Relaxed structures: amorphous SiO2/HfO2 with an oxide layer of 50% Ac and 50% Nb

Each slab has the added oxide between SiO2 below and HfO2 above. Learned potentials melted, quenched and relaxed it. DFT then relaxed only its middle, for up to 12 steps.

A slab (Ac4Hf24Nb4O112Si24), relaxed in r2SCAN:
168
Lattice="10.5 0 0 0 10.5 0 0 0 30" pbc="T T F"
O 0.84 8.941 5.266
O 9.098 7.178 5.508
O 3.725 9.862 5.529
O 5.346 7.885 5.585
O 6.382 10.398 5.72
O 1.665 0.791 5.832
O 8.989 4.465 5.77
O 8.192 1.866 5.925
O 2.261 3.598 5.997
O 4.191 5.452 5.961
O 6.791 5.821 5.986
Si 9.937 8.491 6.045
Si 2.143 9.735 5.97
O 8.937 9.77 6.134
Si 5.168 9.394 6.152
Si 8.383 5.905 6.255
Si 7.77 0.373 6.433
Si 5.375 6.476 6.383
Si 1.586 2.216 6.595
Si 9.028 3.075 6.622
O 0.037 2.566 6.801
Si 2.922 4.879 6.789
O 1.899 6.135 7.028
O 2.336 8.826 7.331
O 10.449 7.977 7.499
Si 1.474 7.513 7.807
O 5.347 9.317 7.781
O 8.534 5.994 7.88
O 7.542 0.557 8.029
O 2.355 1.893 7.981
O 5.153 6.781 7.98
O 8.458 3.424 8.12
O 3.437 4.273 8.22
Si 5.214 8.133 8.896
Si 2.932 2.97 9.035
Si 8.52 4.809 8.99
O 1.596 7.123 9.358
Si 8.285 0.935 9.506
O 9.695 1.79 9.496
O 9.919 5.033 9.778
O 3.853 8.226 9.775
O 1.565 3.277 9.867
O 3.985 2.249 10.013
O 6.42 7.884 9.951
O 7.342 4.857 10.077
O 8.698 10.052 10.255
O 5.064 10.242 10.344
Si 0.391 2.301 10.494
O 7.319 1.724 10.571
Si 1.202 7.408 10.865
O 10.235 8.07 10.864
Si 4.437 1.048 11.004
O 0.955 1.037 11.234
Si 3.893 9.117 11.16
Si 10.211 4.948 11.368
Si 9.123 9.08 11.445
Si 6.37 7.772 11.573
O 10.388 3.371 11.686
Si 7.376 5.053 11.695
O 0.957 5.986 11.73
O 2.329 8.237 11.733
O 3.305 0.086 11.809
O 7.791 8.388 12.046
Si 6.858 2.087 12.107
O 6.362 6.231 12.089
O 5.264 1.767 12.179
O 8.893 5.476 12.156
O 4.997 8.413 12.178
O 6.982 3.676 12.388
O 9.875 9.63 12.816
O 7.59 1.319 13.307
Ac 1.528 1.08 13.474
Ac 1.769 7.472 14.209
Si 9.368 9.536 14.379
O 0.139 2.911 14.609
O 7.77 9.473 14.656
O 3.767 6.35 14.883
O 9.85 0.48 14.958
O 2.152 9.661 14.992
O 10.015 8.249 15.13
Nb 7.327 0.964 15.275
O 2.532 2.309 15.445
O 5.656 1.32 15.638
O 8.315 2.502 16.031
Nb 10.149 2.204 16.134
Nb 3.844 6.352 16.689
O 3.504 4.451 16.819
O 2.386 7.583 16.775
O 7.605 0.025 16.933
Ac 7.954 8.175 16.867
O 5.476 7.237 17.038
Hf 2.255 9.76 16.997
O 0.677 0.633 17.155
Nb 2.681 2.756 17.16
O 0.753 3.554 17.155
O 3.359 0.808 17.325
Ac 5.582 0.617 18.361
O 4.151 2.782 18.706
O 4.067 9.013 18.7
O 9.516 5.928 18.836
O 9.508 9.129 18.806
O 9.605 2.285 18.872
O 4.204 5.844 18.902
O 6.846 8.939 18.904
O 1.502 9.299 18.939
O 1.67 2.299 19.032
O 6.836 2.664 18.956
O 6.756 5.833 19.022
O 1.499 5.83 19.054
Hf 0.256 4.102 19.234
Hf 0.247 0.578 19.265
Hf 5.415 7.524 19.326
Hf 5.538 4.171 19.403
Hf 0.22 7.521 19.432
Hf 8.13 2.286 20.443
O 4.021 0.59 20.474
Hf 3.019 2.318 20.544
Hf 2.88 5.816 20.54
Hf 8.154 5.823 20.503
Hf 8.088 9.318 20.5
Hf 2.971 9.36 20.471
O 9.301 0.501 20.638
O 9.279 4.081 20.63
O 4.033 7.574 20.824
O 9.303 7.554 20.833
O 1.508 0.545 20.923
O 6.851 0.544 20.859
O 1.509 4.059 20.919
O 4.093 4.111 20.854
O 6.784 4.118 21.014
O 6.749 7.545 20.984
O 1.522 7.593 20.968
O 2.677 2.315 22.629
O 7.925 2.326 22.621
O 2.679 5.821 22.628
O 7.928 5.812 22.621
O 2.675 9.317 22.629
O 7.923 9.314 22.62
O 0.151 2.319 22.815
O 5.399 2.319 22.816
O 0.154 5.82 22.82
O 5.402 5.818 22.813
O 0.149 9.319 22.815
O 5.397 9.319 22.816
Hf 1.268 0.569 23.111
Hf 6.514 0.569 23.104
Hf 1.271 4.069 23.111
Hf 6.522 4.068 23.106
Hf 1.27 7.57 23.113
Hf 6.517 7.569 23.103
Hf 3.936 2.317 24.211
Hf 9.183 2.318 24.205
Hf 3.939 5.817 24.209
Hf 9.183 5.816 24.207
Hf 3.933 9.317 24.212
Hf 9.181 9.317 24.204
O 2.642 0.567 24.583
O 5.085 0.568 24.636
O 7.891 0.57 24.569
O 10.332 0.568 24.633
O 2.647 4.07 24.581
O 5.089 4.067 24.634
O 7.894 4.07 24.582
O 10.336 4.066 24.635
O 2.645 7.57 24.584
O 5.087 7.567 24.632
O 7.893 7.565 24.573
O 10.333 7.569 24.636

A slab (Ac4Hf24Nb4O112Si24), relaxed in r2SCAN:
168
Lattice="10.5 0 0 0 10.5 0 0 0 30" pbc="T T F"
O 9.739 0.756 5.265
O 1.187 9.284 5.395
O 9.006 8.667 5.593
O 8.738 3.546 5.692
O 8.251 6.157 5.677
Si 10.173 9.781 5.851
O 3.973 8.956 5.994
O 6.047 0.08 6.11
O 2.245 6.961 6.052
Si 9.345 2.083 6.176
O 5.645 2.652 6.202
O 3.972 4.904 6.201
O 6.487 8.022 6.263
Si 2.411 8.58 6.267
Si 8.047 7.609 6.39
Si 8.325 4.835 6.614
O 3.032 2.526 6.72
Si 5.438 9.182 6.67
O 0.265 2.458 6.842
Si 4.377 3.445 6.833
Si 6.451 1.424 6.914
O 8.058 1.578 7.036
Si 2.793 5.747 6.98
Si 1.647 2.975 7.474
O 1.712 4.614 7.452
O 6.914 4.845 7.46
O 10.213 9.863 7.472
O 9.506 5.06 7.726
O 2.159 9.079 7.803
O 8.411 7.379 7.999
O 3.34 6.514 8.293
O 5.422 9.258 8.313
O 5.941 1.275 8.447
O 4.755 3.789 8.393
O 0.404 7.352 8.396
Si 0.667 8.96 8.416
Si 9.608 6.411 8.624
Si 6.05 4.673 8.841
O 1.731 2.239 8.903
Si 5.999 10.374 9.36
O 5.573 6.059 9.518
Si 4.001 6.472 9.739
O 7.235 4.077 9.835
O 0.341 9.303 9.963
O 7.388 9.896 10.019
O 9.871 3.408 10.079
O 9.203 6.012 10.139
Si 0.831 2.638 10.303
O 3.934 7.928 10.414
O 3.142 5.359 10.468
Si 8.656 4.423 10.571
O 4.916 10.409 10.584
O 0.46 1.184 10.947
Si 0.949 10.191 11.181
Si 3.962 9.293 11.256
O 2.506 9.982 11.287
O 1.613 3.455 11.432
Ac 8.36 8.455 11.551
O 8.486 4.619 12.136
Nb 3.268 4.48 12.198
O 5.055 4.914 12.289
O 0.157 9.523 12.475
O 4.378 8.874 12.763
O 2.295 5.582 13.21
O 7.085 9.065 13.34
O 3.543 2.928 13.422
Ac 0.012 4.647 13.68
O 10.113 0.987 13.965
Si 0.451 10.119 14.028
Ac 6.447 4.392 14.13
O 9.8 6.853 14.203
Nb 5.533 8.504 14.235
O 2.023 10.303 14.183
O 8.653 3.095 14.374
O 6.044 6.819 14.493
Si 9.09 1.717 15.003
Si 3.215 3.151 14.999
O 1.57 3.333 15.17
O 10.384 9.18 15.221
O 6.029 2.437 15.319
O 7.934 0.615 15.385
O 3.933 4.588 15.401
O 5.429 10.288 15.351
Si 10.462 7.523 15.514
O 3.976 8.24 15.606
Hf 3.267 10.304 15.703
O 3.474 1.792 15.844
O 1.474 7.01 15.812
Si 6.403 1.024 15.882
O 9.894 1.83 16.415
Hf 3.329 6.319 16.441
O 9.843 4.622 16.493
O 9.53 7.416 16.874
Hf 0.751 3.283 17.035
O 2.14 10.288 17.233
O 2.14 4.833 17.325
O 5.442 5.814 17.295
O 6.511 0.85 17.498
Ac 9.247 10.355 17.808
Hf 9.437 5.779 18.061
O 1.091 1.802 18.501
O 3.29 6.872 18.458
O 7.245 3.878 18.688
O 3.954 1.375 18.895
O 0.255 4.171 18.924
Nb 5.867 5.181 18.921
O 7.282 9.259 18.872
O 3.962 9.414 18.916
Hf 5.649 0.035 19.136
O 4.088 4.308 19.134
O 7.824 6.366 19.121
O 0.379 6.653 19.113
O 0.607 9.632 19.148
Nb 2.314 0.177 19.153
Hf 2.108 5.336 19.298
O 9.115 1.545 19.806
O 5.584 6.681 20.182
Hf 0.359 2.615 20.315
Hf 3.908 7.866 20.28
Hf 7.352 7.942 20.341
O 5.968 1.475 20.438
Hf 4.051 2.715 20.403
Hf 7.593 2.791 20.39
Hf 0.632 8.104 20.441
O 2.135 1.385 20.669
O 2.193 3.899 20.805
O 2.288 6.737 20.793
O 9.209 8.674 20.821
O 2.349 9.276 20.832
O 5.802 3.956 20.893
O 5.679 9.156 20.857
O 9.227 3.871 20.959
O 0.471 2.727 22.521
O 3.996 2.728 22.523
O 7.484 2.725 22.526
O 0.486 7.977 22.519
O 4.005 7.979 22.516
O 7.495 7.976 22.521
O 0.486 0.005 22.712
O 3.991 0.006 22.71
O 7.489 0.006 22.719
O 0.488 5.253 22.719
O 3.993 5.254 22.72
O 7.489 5.255 22.725
Hf 2.238 4.146 23.003
Hf 5.741 4.141 23.012
Hf 9.235 4.14 23.01
Hf 2.24 9.396 22.996
Hf 5.742 9.392 23
Hf 9.237 9.391 23.003
Hf 0.483 1.478 24.104
Hf 3.988 1.477 24.105
Hf 7.486 1.478 24.112
Hf 0.492 6.73 24.105
Hf 3.996 6.732 24.104
Hf 7.494 6.732 24.111
O 2.236 0.337 24.522
O 5.733 0.332 24.527
O 9.238 0.332 24.529
O 2.23 2.777 24.471
O 5.735 2.774 24.489
O 9.229 2.775 24.487
O 2.242 5.59 24.528
O 5.741 5.586 24.536
O 9.245 5.584 24.534
O 2.247 8.03 24.468
O 5.746 8.028 24.48
O 9.242 8.027 24.482

A slab (Ac4Hf24Nb4O112Si24), relaxed in r2SCAN:
168
Lattice="10.5 0 0 0 10.5 0 0 0 30" pbc="T T F"
O 0.157 7.94 5.442
O 8.508 2.124 5.475
O 2.84 7.321 5.525
O 8 7.351 5.485
O 0.565 1.267 5.629
O 2.162 9.77 5.639
O 5.884 2.443 5.714
O 5.411 6.386 5.69
O 3.276 1.653 5.845
O 7.429 4.682 5.843
O 9.048 9.944 5.84
Si 1.643 8.293 6.022
Si 9.534 1 6.107
Si 7.337 3.072 6.148
Si 9.2 8.319 6.091
Si 6.974 6.236 6.161
Si 1.981 0.748 6.254
Si 3.934 6.487 6.384
O 3.195 5.057 6.609
Si 4.66 1.943 6.664
O 4.979 0.571 7.48
O 1.437 8.235 7.619
O 9.583 1.3 7.711
O 9.196 7.953 7.694
O 7.467 2.858 7.756
O 4.41 3.12 7.753
O 7.012 6.582 7.762
O 4.149 7.168 7.826
O 1.915 0.639 7.9
Si 3.121 4.091 7.897
O 1.792 3.168 8.029
O 7.395 0.229 8.326
Si 8.22 1.629 8.514
Si 5.835 0.018 8.733
Si 8.152 7.243 8.723
O 5.652 8.951 8.873
Si 1.863 1.843 8.991
Si 4.396 8.034 9.144
Si 1.7 8.279 9.191
O 3.319 4.86 9.277
O 3.138 9.013 9.425
O 8.951 6.067 9.569
O 0.464 9.127 9.699
O 3.186 2.082 9.879
O 7.807 8.341 9.855
O 0.675 1.304 10.029
O 8.316 2.255 10.001
O 1.866 6.858 10.013
O 5.384 0.742 10.15
O 5.781 3.274 10.269
Si 3.188 5.968 10.42
O 4.481 6.977 10.371
Si 4.62 2.149 10.603
Si 0.332 10.341 10.745
Si 7.283 3.135 10.908
Si 8.996 5.821 11.181
O 7.85 4.61 11.395
Si 8.211 8.749 11.393
O 9.364 9.975 11.371
O 3.274 5.172 11.824
O 10.373 5.24 11.847
O 1.558 10.118 11.784
O 8.722 7.248 11.931
O 4.282 2.298 12.187
O 7.127 2.266 12.276
O 7.007 9.302 12.272
O 1.506 3.549 13.309
Nb 3.824 4.11 13.314
Si 0.138 4.479 13.281
Ac 5.604 0.322 13.399
O 9.357 3.447 13.385
Si 1.744 10.028 13.378
O 5.706 4.24 13.511
O 3.025 0.413 13.89
Nb 7.506 3.42 13.883
O 1.658 8.591 14.049
O 0.529 0.437 14.053
O 3.368 5.343 14.573
O 0.065 5.47 14.582
Hf 1.65 1.974 14.742
O 7.196 1.924 14.865
O 3.484 2.865 15.047
O 8.087 4.472 15.396
O 5.787 10.486 15.825
O 0.507 3.202 15.926
Ac 0.342 8.943 15.927
O 8.36 8.149 16.089
O 5.532 4.076 16.33
Hf 3.666 4.554 16.446
Hf 9.889 4.896 16.4
O 9.444 0.358 16.525
O 1.627 0.945 16.582
Hf 7.424 0.642 16.72
O 3.843 6.45 17.022
O 8.485 2.589 17.151
Nb 7.104 3.896 17.285
O 10.423 6.669 17.35
Ac 3.983 0.758 17.515
Hf 10.473 1.82 17.51
O 8.048 5.578 17.553
Nb 8.238 7.715 17.804
O 6.29 1.846 17.942
O 7.401 9.684 18.137
O 3.098 3.629 18.16
O 10.331 3.845 18.276
Si 3.824 7.2 18.441
O 4.394 8.774 18.513
O 6.588 7.471 18.689
O 2.277 7.747 18.742
O 9.727 8.722 18.697
O 6.434 4.024 19.01
O 2.472 0.288 19.265
O 10.216 1.065 19.319
Hf 0.436 7.086 19.386
O 4.126 6.02 19.576
O 5.162 0.551 19.887
O 9.274 6.01 19.926
Hf 6.322 9.408 19.95
Hf 6.405 2.157 20.06
Hf 2.982 4.237 20.11
O 1.35 5.499 20.079
Hf 10.081 4.132 20.239
Hf 2.929 9.274 20.214
Hf 9.478 10.065 20.328
O 7.72 0.556 20.381
Ac 6.748 5.889 20.438
O 1.298 3.151 20.793
O 4.687 3.202 20.779
O 8.208 3.287 20.761
O 8.051 8.49 20.795
O 0.973 8.617 20.754
O 4.77 8.413 20.895
O 2.917 4.502 22.44
O 6.415 4.508 22.438
O 9.916 4.503 22.435
O 2.918 9.75 22.439
O 6.416 9.757 22.436
O 9.913 9.753 22.436
O 2.915 1.973 22.632
O 6.415 1.98 22.63
O 9.916 1.976 22.632
O 2.915 7.223 22.633
O 6.415 7.23 22.637
O 9.916 7.225 22.627
Hf 1.167 3.09 22.922
Hf 4.665 3.093 22.921
Hf 8.166 3.094 22.919
Hf 1.166 8.339 22.919
Hf 4.664 8.342 22.923
Hf 8.166 8.344 22.919
Hf 2.915 0.503 24.023
Hf 6.415 0.507 24.02
Hf 9.914 0.505 24.021
Hf 2.915 5.753 24.025
Hf 6.415 5.757 24.024
Hf 9.915 5.756 24.019
O 4.665 1.653 24.448
O 8.164 1.654 24.445
O 1.165 4.46 24.393
O 4.666 4.461 24.396
O 8.166 4.462 24.393
O 1.162 6.902 24.448
O 8.168 6.904 24.447
O 1.164 9.709 24.39
O 4.666 9.711 24.397
O 8.165 9.712 24.395
O 1.165 1.651 24.451
O 4.663 6.903 24.451

A slab (Ac4Hf24Nb4O112Si24), relaxed in r2SCAN:
168
Lattice="10.5 0 0 0 10.5 0 0 0 30" pbc="T T F"
O 2.934 7.616 5.175
O 2.021 5.082 5.328
O 2.283 10.496 5.543
O 10.009 3.853 5.694
O 4.697 5.555 5.733
O 1.854 2.555 5.948
O 7.084 4.106 5.949
Si 3.159 6.142 5.859
Si 1.091 3.98 6.127
Si 2.674 8.983 6.057
O 6.705 0.15 6.307
Si 2.622 1.268 6.527
O 4.266 1.364 6.515
Si 8.585 3.684 6.54
O 9.384 10.019 6.504
Si 6.032 5.204 6.623
O 4.204 9.258 6.634
Si 5.177 0.056 6.914
O 8.49 2.088 6.884
O 6.965 6.523 6.876
O 1.292 8.655 6.888
Si 8.154 0.487 7.035
O 9.471 7.399 7.107
Si 10.236 8.835 7.3
O 2.877 6.383 7.446
O 1.141 4.42 7.693
O 8.774 4.814 7.721
Si 8.352 6.4 7.739
O 2.164 1.002 8.087
O 5.543 4.683 8.097
Si 2.068 5.465 8.509
O 5.476 10.496 8.477
O 8.065 0.122 8.613
O 10.206 9.215 8.88
O 8.025 6.547 9.309
O 3.222 4.769 9.38
O 1.185 6.444 9.395
Si 4.793 5.148 9.49
Si 2.23 0.961 9.74
Si 9.067 10.001 9.774
O 5.036 6.743 9.879
Si 5.217 0.488 9.96
O 3.781 1.206 10.146
O 7.797 3.928 10.242
O 6.306 1.624 10.367
O 1.239 2.067 10.378
Si 8.268 5.467 10.5
O 1.828 10.054 10.483
O 5.292 4.141 10.643
O 5.303 9.534 10.683
O 9.596 0.677 10.755
O 8.38 8.871 10.763
Si 6.526 3.139 10.911
O 9.823 5.617 10.944
Si 0.774 6.317 10.938
Si 4.821 7.993 10.935
O 3.255 8.045 11.251
Si 0.038 1.827 11.494
O 0.726 7.825 11.525
Si 1.943 8.913 11.634
O 1.645 5.254 11.785
O 7.562 6.019 11.831
O 9.808 3.106 12.051
O 5.693 7.725 12.286
Nb 7.73 8.001 12.345
O 6.652 2.971 12.506
O 0.761 1.163 12.841
O 3.744 6.049 13.037
O 2.008 9.39 13.186
Si 2.34 5.282 13.281
O 7.507 9.649 13.252
Ac 9.509 4.94 13.611
O 8.925 7.434 13.562
O 8.285 1.479 14.005
Si 7.07 2.536 13.972
O 2.578 3.832 13.952
O 1.205 6.066 14.139
Nb 4.711 7.223 14.206
Nb 1.191 0.238 14.414
Si 8.271 10.427 14.47
O 6.353 6.632 14.56
O 4.712 9.087 14.561
O 9.859 10.055 14.626
O 7.566 3.845 14.787
O 3.345 1.089 15.018
O 5.914 1.998 14.983
Hf 5.107 0.16 15.639
O 3.634 6.606 15.631
Hf 2.799 2.96 15.748
O 7.28 10.131 15.731
O 0.973 1.642 15.757
O 1.657 9.654 16.068
O 9.594 5.679 16.171
Ac 1.229 7.236 16.303
O 4.427 3.927 16.544
O 1.336 4.23 16.509
Ac 7.683 7.443 16.494
Hf 6.597 3.5 16.61
O 6.508 5.375 17.113
O 9.738 8.456 17.324
O 8.534 3.482 17.43
Hf 4.568 5.905 17.43
O 5.334 7.784 17.365
Hf 1.439 0.503 17.54
Nb 10.295 4.478 17.532
O 4.636 10.33 17.513
O 2.825 1.988 17.732
O 6.197 1.967 17.854
O 2.905 7.103 18.347
O 0.509 5.846 18.613
O 0.279 2.913 18.704
O 10.429 0.098 18.83
Hf 4.455 1.522 18.919
Hf 4.349 8.727 18.915
O 8.164 7.008 19.05
O 2.466 9.979 18.964
Hf 9.392 8.546 19.227
Ac 8.47 1.837 19.282
O 5.028 5.791 19.303
O 6.049 8.342 19.914
O 5.161 2.834 20.144
Hf 1.949 6.641 20.136
O 4.942 0.058 20.211
Hf 6.652 6.306 20.253
O 0.582 8.257 20.261
O 8.188 9.827 20.284
Hf 1.157 3.309 20.536
O 7.582 4.407 20.526
O 2.594 4.764 20.522
Hf 1.142 10.347 20.627
O 2.542 1.453 20.694
O 3.409 7.963 20.75
O 10.383 1.461 21.064
O 10.316 4.587 21.051
Hf 6.384 9.768 21.429
O 7.404 1.696 21.671
Hf 6.261 3.429 21.666
O 5.38 5.342 21.825
O 7.848 6.649 22.02
O 5.813 8.051 22.314
O 2.286 9.86 22.312
O 1.921 3.215 22.438
O 10.297 9.835 22.436
O 2.14 6.475 22.452
Hf 3.498 1.223 22.574
Hf 9.103 1.08 22.727
O 4.546 3.042 22.727
Hf 9.136 4.903 22.692
O 10.183 6.693 22.69
Hf 3.44 4.836 22.752
Hf 3.729 8.26 22.761
O 9.792 2.999 22.931
O 4.724 10.184 22.999
Hf 8.799 8.203 23.097
O 7.796 9.996 23.095
O 7.227 4.416 23.472
Hf 6.354 6.28 23.551
O 4.358 6.426 23.812
Hf 1.104 9.933 24.025
Hf 0.929 3.048 24.132
O 2.317 1.265 24.237
Hf 1.043 6.586 24.151
O 10.312 1.083 24.419
O 2.398 8.311 24.391
O 2.309 4.69 24.46
O 10.333 4.874 24.472
O 7.629 7.406 24.502
O 10.37 8.343 24.576

A slab (Ac4Hf24Nb4O112Si24), relaxed in r2SCAN:
168
Lattice="10.5 0 0 0 10.5 0 0 0 30" pbc="T T F"
O 0.076 7.246 5.258
O 2.615 6.814 5.433
O 3.907 4.44 5.838
O 7.717 6.801 5.787
O 5.443 2.107 5.924
O 1.752 9.341 5.899
O 6.523 4.466 5.975
Si 1.427 7.761 6.009
O 3.986 0.092 6.084
O 5.176 6.732 6.076
Si 9.23 7.217 6.187
Si 3.738 6.014 6.266
O 6.92 10.473 6.27
Si 5.208 3.607 6.401
O 9.103 8.836 6.372
Si 6.545 5.991 6.543
Si 5.449 0.635 6.603
Si 2.524 10.424 6.831
Si 8.323 10.082 7.04
O 1.488 1.186 7.057
O 9.348 0.839 7.242
O 9.539 5.99 7.231
O 10.342 3.313 7.271
O 1.266 7.563 7.626
Si 0.108 1.765 7.751
O 3.376 6.123 7.851
O 5.057 3.62 8.017
Si 10.142 4.735 8.051
O 5.37 0.556 8.223
O 6.45 5.825 8.193
O 2.964 9.984 8.35
O 7.96 9.428 8.467
Si 2.001 6.512 8.622
O 1.083 5.178 8.662
Si 5.653 4.68 9.081
Si 4.172 0.146 9.229
O 0.302 1.679 9.335
O 9.176 4.459 9.323
O 4.651 9.142 9.882
O 4.936 6.004 10.027
O 2.325 7.146 10.013
O 6.424 3.78 10.147
Si 7.857 9.04 10.066
O 3.836 1.263 10.323
Si 5.079 7.648 10.457
O 6.733 7.883 10.489
O 9.323 8.585 10.652
Si 9.683 4.696 10.849
O 7.402 10.432 10.783
Si 0.313 1.99 10.915
O 10.233 6.177 11.033
O 0.332 3.593 11.167
O 9.459 1.418 11.535
O 1.575 1.3 11.621
Si 2.455 7.063 11.608
Si 6.909 3.769 11.692
Si 3.176 1.509 11.82
O 8.396 4.459 11.809
O 4.014 7.621 11.842
Si 10.069 7.625 11.796
Si 7.997 0.904 11.911
O 7.005 2.185 12.128
O 1.193 7.98 12.122
O 2.316 5.568 12.194
O 3.399 3.09 12.262
O 6.014 4.522 12.739
O 3.839 0.587 12.924
Si 2.712 4.309 13.123
O 9.19 7.511 13.092
O 8.124 0.168 13.326
O 6.391 8.588 13.633
O 1.442 3.649 13.94
Ac 7.299 6.345 13.953
O 3.753 4.821 14.243
Si 7.233 9.768 14.324
Ac 4 9.207 14.503
Ac 5.362 2.618 14.588
O 6.035 0.179 14.991
O 7.051 4.226 15.296
O 9.764 4.933 15.304
Nb 0.643 3.757 15.682
O 8.053 9.495 15.691
O 3.645 1.012 15.774
O 5.182 7.077 15.844
O 2.531 7.204 15.851
O 1.948 9.629 16.101
Hf 3.795 5.576 16.152
O 4.418 3.715 16.545
O 1.826 4.764 16.52
O 1.198 2.004 16.587
Hf 8.229 4.718 16.74
O 7.663 6.688 16.68
Nb 2.441 0.696 17.039
O 9.492 3.052 16.988
O 10.311 8.019 16.952
O 6.059 1.709 17.063
Hf 6.896 10.441 17.07
Nb 1.585 7.951 17.273
O 5.046 9.454 17.612
Hf 5.842 7.453 17.819
O 4.581 5.897 18.048
O 6.949 4.131 18.203
Hf 5.193 3.015 18.254
O 9.602 5.593 18.254
Hf 8.805 7.493 18.261
O 7.39 8.9 18.324
O 8.216 0.924 18.431
O 2.155 9.385 18.539
O 3.617 1.205 18.634
Nb 9.79 2.263 18.693
O 1.949 6.641 18.673
O 0.562 0.891 19.078
O 7.218 6.527 19.225
O 0.525 3.618 19.3
O 3.713 3.908 19.34
O 4.511 7.84 19.632
Hf 4.079 9.754 19.569
O 10.285 7.876 19.729
Hf 0.362 5.679 19.867
Hf 3.842 5.866 19.982
O 6.172 2.641 20.084
O 8.7 2.77 20.13
Hf 7.349 4.685 20.127
Hf 0.455 9.694 20.252
Hf 7.38 1.095 20.366
Ac 2.368 2.489 20.569
O 5.676 10.453 20.622
O 5.559 5.211 20.846
O 9.188 10.429 20.837
O 2.108 5.173 20.866
O 9.181 5.237 20.861
O 2.327 10.256 20.856
O 0.419 1.297 22.487
O 3.91 1.296 22.487
O 7.416 1.292 22.485
O 0.423 6.544 22.468
O 3.906 6.545 22.469
O 7.416 6.538 22.466
O 0.418 4.015 22.68
O 3.918 4.016 22.68
O 7.417 4.01 22.671
O 0.421 9.269 22.67
O 3.916 9.269 22.67
O 7.418 9.265 22.663
Hf 2.167 5.132 22.958
Hf 5.668 5.126 22.954
Hf 9.168 5.126 22.954
Hf 2.168 10.388 22.967
Hf 5.668 10.382 22.962
Hf 9.169 10.382 22.963
Hf 7.418 7.791 24.049
Hf 0.418 2.545 24.074
Hf 3.917 2.546 24.073
Hf 7.418 2.543 24.07
Hf 0.42 7.792 24.054
Hf 3.916 7.794 24.055
O 2.167 1.25 24.449
O 5.668 1.247 24.44
O 9.167 1.245 24.442
O 2.166 6.499 24.433
O 5.666 6.498 24.42
O 9.169 6.495 24.422
O 2.168 3.694 24.493
O 5.671 3.692 24.492
O 9.164 3.69 24.491
O 2.168 8.942 24.486
O 5.67 8.938 24.481
O 9.166 8.935 24.48
